Relaxed point defects in Zr3P (P42/n)

Each is one defect in a periodic cell, named by the atoms that it adds and removes. Nearby atoms may have rearranged, and its site needn't be the most stable one. Unless it was free, the lattice is the bulk crystal's, which may come from another functional.

One interstitial He atom (HeP8Zr24), relaxed in r2SCAN with the lattice free:
33
Lattice="0.0034 0.0008 5.387 10.8711 -0.002 0.0067 -0.002 10.8715 0.0016" pbc="T T T"
Zr 1.287 2.418 0.186
Zr 4.252 3.026 0.176
P 8.647 5.912 0.239
P 7.763 10.401 0.203
Zr 3.692 6.996 1.155
Zr 1.856 9.317 1.162
Zr 0.431 6.209 1.282
Zr 5.126 10.111 1.291
Zr 10.259 0.347 1.446
Zr 6.96 1.871 1.464
Zr 6.24 5.07 1.452
Zr 9.379 3.652 1.586
P 5.96 7.68 2.522
P 10.449 8.596 2.525
Zr 3.082 1.232 2.565
Zr 2.457 4.218 2.56
He 8.63 0.573 2.719
P 0.545 2.27 2.93
P 4.997 3.18 2.92
Zr 8.513 6.649 2.89
Zr 7.843 9.547 2.874
Zr 1.607 7.232 3.857
Zr 3.95 9.077 3.863
Zr 4.714 5.811 3.982
Zr 0.865 10.473 3.995
Zr 5.842 0.775 4.143
Zr 10.553 4.671 4.164
Zr 7.278 3.873 4.273
Zr 9.225 1.626 4.434
P 3.234 0.479 5.208
P 2.324 4.967 5.206
Zr 6.715 7.85 5.262
Zr 9.695 8.454 5.265
